Relaxed structures from a DFT study of gaseous NH; name: imidogen

They can include metastable forms and fragments. An ion may have rearranged or come apart. Learned potentials proposed many of the starting structures.

The neutral form of NH (1 H and 1 N atoms, triplet), relaxed in ωB97X-D3(BJ):
2
pbc="F F F"
N 0.488 0.128 -0.129
H -0.488 -0.128 0.129

The cation of NH (1 H and 1 N atoms, charge +1, doublet), relaxed in ωB97X-D3(BJ):
2
pbc="F F F"
N 0.503 0.152 -0.122
H -0.503 -0.152 0.122

The anion of NH (1 H and 1 N atoms, charge -1, doublet), relaxed in ωB97X-D3(BJ):
2
pbc="F F F"
N 0.481 0.139 -0.142
H -0.481 -0.139 0.142
